Relaxed structures: Fm-3m Li2S(110) on I-42d CaGeN2(001)

4 cells of Li2S(110) on 3 of CaGeN2(001), with [1-10] along [1-10]; the film is strained by +1.9% and −4.0% in the plane and +0.5% along its normal. The learned potential PET-MAD placed the film on the substrate, for up to three pairs of terminations. DFT then relaxed up to 6 Å on each side of the interface, with the rest of the substrate held and the rest of the film rigid, and the same atoms of each slab alone.

The interface (33 Ca, 33 Ge, 72 Li, 66 N and 36 S atoms), relaxed in r2SCAN+rVV10:
240
Lattice="5.4352 5.4352 0 -10.8705 5.4352 0 0 0 50.4" pbc="T T F"
N 0.778 1.96 7.059
N -4.657 7.395 7.059
N 0.778 7.395 7.059
Ca -2.644 2.735 7.444
Ca -8.079 8.17 7.444
Ca -2.644 8.17 7.444
Ge 0.262 0.447 7.732
Ge -5.173 5.882 7.732
Ge 0.262 5.882 7.732
N -4.08 4.582 8.444
N 1.356 4.582 8.444
N -4.08 10.017 8.444
N -1.347 0.88 8.535
N -6.782 6.315 8.535
N -1.347 6.315 8.535
Ca -5.331 2.784 9.38
Ca 0.104 2.784 9.38
Ge -8.136 5.411 9.403
Ge -2.701 5.411 9.403
Ge 2.734 5.411 9.403
Ca -5.331 8.219 9.38
N -7.237 4.009 10.222
N -1.802 4.009 10.222
N 3.634 4.009 10.222
N -9.057 6.72 10.359
N -3.622 6.72 10.359
N 1.813 6.72 10.359
Ge -2.707 2.687 11.177
Ca -5.457 5.439 11.183
Ca -0.022 5.439 11.183
Ca 5.413 5.439 11.183
Ge -8.142 8.123 11.177
Ge -2.707 8.123 11.177
N -4.084 3.634 12.025
N 1.351 3.634 12.025
N -4.084 9.069 12.025
N -1.369 1.784 12.099
N -6.804 7.22 12.099
N -1.369 7.22 12.099
Ge -5.435 2.718 12.943
Ge 0 2.718 12.943
Ca -8.153 5.435 12.943
Ca -2.718 5.435 12.943
Ca 2.718 5.435 12.943
Ge -5.435 8.153 12.943
N 0.928 1.359 13.826
N -6.364 4.076 13.826
N -0.928 4.076 13.826
N -4.507 6.794 13.826
N 0.929 6.794 13.826
N -6.364 9.512 13.826
Ge 0 0 14.71
Ca -2.718 2.718 14.71
Ca 2.718 2.718 14.71
Ge -5.435 5.435 14.71
Ge 0 5.435 14.71
Ca -2.718 8.153 14.71
N -1.359 0.928 15.593
N -4.076 4.507 15.593
N 1.359 4.507 15.593
N -6.794 6.364 15.593
N -1.359 6.364 15.593
N -4.076 9.942 15.593
Ca -5.435 2.718 16.476
Ca 0 2.718 16.476
Ge -8.153 5.435 16.476
Ge -2.718 5.435 16.476
Ge 2.718 5.435 16.476
Ca -5.435 8.153 16.476
N -7.224 4.076 17.36
N -1.789 4.076 17.36
N 3.646 4.076 17.36
N -9.081 6.794 17.36
N -3.646 6.794 17.36
N 1.789 6.794 17.36
Ca 0 0 18.243
Ge -2.718 2.718 18.243
Ge 2.718 2.718 18.243
Ca -5.435 5.435 18.243
Ca 0 5.435 18.243
Ge -2.718 8.153 18.243
N -1.359 1.789 19.126
N -4.076 3.646 19.126
N 1.359 3.646 19.126
N -6.794 7.224 19.126
N -1.359 7.224 19.126
N -4.076 9.081 19.126
Ge -5.435 2.718 20.01
Ge 0 2.718 20.01
Ca -8.153 5.435 20.01
Ca -2.718 5.435 20.01
Ca 2.718 5.435 20.01
Ge -5.435 8.153 20.01
N 0.938 6.758 20.805
N 0.938 1.39 20.924
N -0.931 4.049 20.94
N -6.375 4.073 20.892
N -4.518 6.792 20.916
N -6.341 9.498 20.933
Ge 0.005 5.462 21.743
Ge -10.847 5.447 21.778
Ge -5.451 5.416 21.795
Ca -2.715 8.141 21.808
Ca -2.817 2.703 21.898
Ca -8.128 8.152 21.912
N -1.336 0.917 22.687
N -4.149 4.499 22.746
N 1.35 4.559 22.687
N -6.771 6.332 22.726
N -1.324 6.375 22.655
N -4.04 10.006 22.692
Ca 0.018 2.75 23.328
Ca -5.389 8.179 23.318
Ge -2.739 5.474 23.513
Ge 2.74 5.417 23.557
Ge -8.162 5.491 23.647
Ca -0.174 8.217 23.782
N -3.609 6.935 24.233
N -1.8 4.048 24.295
N 3.725 3.995 24.286
N 1.781 6.922 24.265
N -9.049 6.973 24.392
N -7.353 4.219 24.743
Ca 0.007 5.446 25.021
Ca -0.082 0.184 25.077
Ge -2.519 2.613 25.191
Ca -5.429 5.658 25.228
Ge -7.894 8.101 25.409
Ge -2.848 8.108 25.557
N -1.073 7.351 25.922
N -1.361 1.827 26.248
N -6.699 7.156 26.398
Li -8.088 5.482 26.604
S 1.644 3.956 26.718
S -3.917 3.932 27.073
Li -5.158 8.331 27.122
Li 0.256 2.086 27.334
Li -6.184 3.325 27.301
Li -1.421 3.734 27.304
Li 3.569 5.581 27.32
S -0.984 6.368 27.399
Li -3.301 6.19 27.55
Li 1.438 6.927 27.456
S -10.363 5.205 27.644
Li -6.675 6.783 28.432
Li 1.963 3.653 29.239
S -7.087 4.499 29.238
S -4.413 7.215 29.343
Li -4.806 4.877 29.416
Li -2.04 7.609 29.427
Li -3.997 9.604 29.44
Li -0.604 0.816 29.529
Li -2.745 2.915 29.515
S -0.433 3.255 29.484
S 2.389 6.039 29.475
Li 0.07 5.565 29.55
Li -8.091 5.666 31.264
S -7.869 8.025 31.295
Li -5.515 8.255 31.299
Li 0.667 2.231 31.416
Li -6.174 3.599 31.384
S -3.783 3.929 31.403
Li 3.379 4.926 31.412
Li -3.455 6.309 31.404
S -1.046 6.634 31.399
S -5.074 10.673 31.436
Li -1.392 4.245 31.451
Li 1.354 6.984 31.454
Li -0.692 0.847 33.408
Li -2.756 2.912 33.407
S -0.366 3.239 33.407
Li 2.026 3.565 33.408
S -7.16 4.598 33.407
Li -4.768 4.923 33.408
Li -0.039 5.629 33.407
S 2.351 5.956 33.407
Li -6.833 6.988 33.407
S -4.443 7.315 33.407
Li -2.05 7.641 33.408
Li -4.115 9.706 33.407
Li 0.64 2.232 35.418
Li -6.154 3.591 35.418
S -3.763 3.918 35.418
Li -1.371 4.244 35.419
Li 3.358 4.95 35.418
Li -8.165 5.603 35.419
Li -3.436 6.309 35.418
S -1.046 6.636 35.418
Li 1.347 6.962 35.419
S -7.84 7.995 35.418
Li -5.447 8.32 35.419
S -5.122 10.712 35.418
Li -0.692 0.847 37.43
Li -2.756 2.912 37.429
S -0.366 3.239 37.429
Li 2.026 3.565 37.43
S -7.16 4.598 37.429
Li -4.768 4.923 37.43
Li -0.039 5.629 37.429
S 2.351 5.956 37.429
Li -6.833 6.988 37.429
S -4.443 7.315 37.429
Li -2.05 7.641 37.43
Li -4.115 9.706 37.429
Li 0.642 2.231 39.428
Li -6.152 3.59 39.428
S -3.762 3.918 39.408
Li -1.371 4.244 39.431
Li 3.36 4.949 39.428
Li -8.165 5.603 39.431
Li -3.434 6.307 39.428
S -1.045 6.636 39.408
Li 1.347 6.962 39.431
S -7.839 7.994 39.408
Li -5.447 8.321 39.431
S -5.121 10.712 39.408
Li -0.68 0.835 41.421
Li -2.769 2.924 41.423
Li 2.037 3.553 41.421
Li -4.757 4.911 41.421
Li -0.051 5.641 41.423
Li -6.845 7 41.423
Li -2.039 7.629 41.421
Li -4.127 9.718 41.423
S -0.365 3.238 41.476
S -7.159 4.597 41.476
S 2.353 5.956 41.476
S -4.441 7.315 41.476
Li 0.757 2.118 43.35
Li -6.037 3.477 43.35
S -3.76 3.918 43.394
Li -1.478 4.355 43.356
Li 3.475 4.836 43.35
S -10.554 5.277 43.394
Li -8.273 5.713 43.356
Li -3.319 6.195 43.35
S -1.042 6.636 43.394
Li 1.239 7.072 43.356
S -7.836 7.995 43.394
Li -5.555 8.431 43.356

The strained slab of Fm-3m Li2S(110) alone (72 Li and 36 S atoms), relaxed in r2SCAN+rVV10:
108
Lattice="5.4352 5.4352 0 -10.8705 5.4352 0 0 0 30.24" pbc="T T F"
S -3.765 3.92 7.146
S -10.554 5.277 7.146
S -1.047 6.637 7.147
S -7.84 7.996 7.145
Li 0.754 2.114 7.19
Li -6.042 3.479 7.193
Li -1.487 4.36 7.186
Li 3.473 4.839 7.189
Li -8.272 5.716 7.185
Li -3.326 6.198 7.192
Li 1.234 7.073 7.182
Li -5.558 8.431 7.185
Li -0.686 0.838 9.117
Li -2.767 2.921 9.114
S -0.368 3.239 9.061
Li 2.032 3.556 9.114
S -7.162 4.599 9.064
Li -4.761 4.913 9.119
Li -0.05 5.639 9.115
S 2.35 5.957 9.062
Li -6.845 7 9.115
S -4.444 7.315 9.064
Li -2.044 7.631 9.117
Li -4.126 9.717 9.117
Li 0.638 2.232 11.111
Li -6.155 3.59 11.111
S -3.766 3.918 11.13
Li -1.376 4.245 11.108
Li 3.356 4.949 11.111
Li -8.169 5.604 11.108
Li -3.438 6.308 11.111
S -1.048 6.636 11.13
Li 1.342 6.963 11.108
S -7.842 7.995 11.129
Li -5.452 8.321 11.108
S -5.125 10.713 11.131
Li -0.695 0.847 13.109
Li -2.76 2.912 13.108
S -0.37 3.239 13.108
Li 2.022 3.565 13.109
S -7.164 4.598 13.108
Li -4.772 4.924 13.109
Li -0.042 5.63 13.108
S 2.348 5.957 13.108
Li -6.836 6.989 13.108
S -4.446 7.316 13.108
Li -2.054 7.641 13.109
Li -4.119 9.706 13.108
Li 0.637 2.233 15.119
Li -6.157 3.592 15.119
S -3.767 3.918 15.119
Li -1.375 4.244 15.12
Li 3.355 4.95 15.119
Li -8.169 5.603 15.12
Li -3.439 6.309 15.119
S -1.049 6.636 15.119
Li 1.343 6.962 15.12
S -7.843 7.995 15.119
Li -5.451 8.321 15.12
S -5.126 10.713 15.119
Li -0.695 0.847 17.131
Li -2.76 2.912 17.13
S -0.37 3.239 17.13
Li 2.022 3.565 17.131
S -7.164 4.598 17.13
Li -4.772 4.924 17.131
Li -0.042 5.63 17.13
S 2.348 5.957 17.13
Li -6.836 6.989 17.13
S -4.446 7.316 17.13
Li -2.054 7.641 17.131
Li -4.119 9.706 17.13
Li 0.639 2.231 19.129
Li -6.155 3.59 19.129
S -3.766 3.918 19.109
Li -1.374 4.245 19.132
Li 3.356 4.949 19.129
Li -8.168 5.604 19.132
Li -3.438 6.308 19.129
S -1.048 6.636 19.109
Li 1.343 6.962 19.132
S -7.842 7.995 19.109
Li -5.451 8.321 19.132
S -5.125 10.712 19.109
Li -0.684 0.835 21.122
Li -2.772 2.924 21.124
Li 2.034 3.553 21.122
Li -4.76 4.912 21.122
Li -0.055 5.642 21.124
Li -6.849 7 21.124
Li -2.043 7.629 21.122
Li -4.131 9.718 21.124
S -0.368 3.239 21.178
S -7.162 4.597 21.178
S 2.349 5.956 21.178
S -4.445 7.315 21.178
Li 0.754 2.119 23.051
Li -6.04 3.478 23.051
S -3.763 3.918 23.095
Li -1.482 4.355 23.057
Li 3.471 4.836 23.051
Li -8.276 5.714 23.057
Li -3.323 6.195 23.051
S -1.046 6.636 23.095
Li 1.236 7.073 23.057
S -7.84 7.995 23.095
Li -5.558 8.431 23.057
S -5.122 10.713 23.095
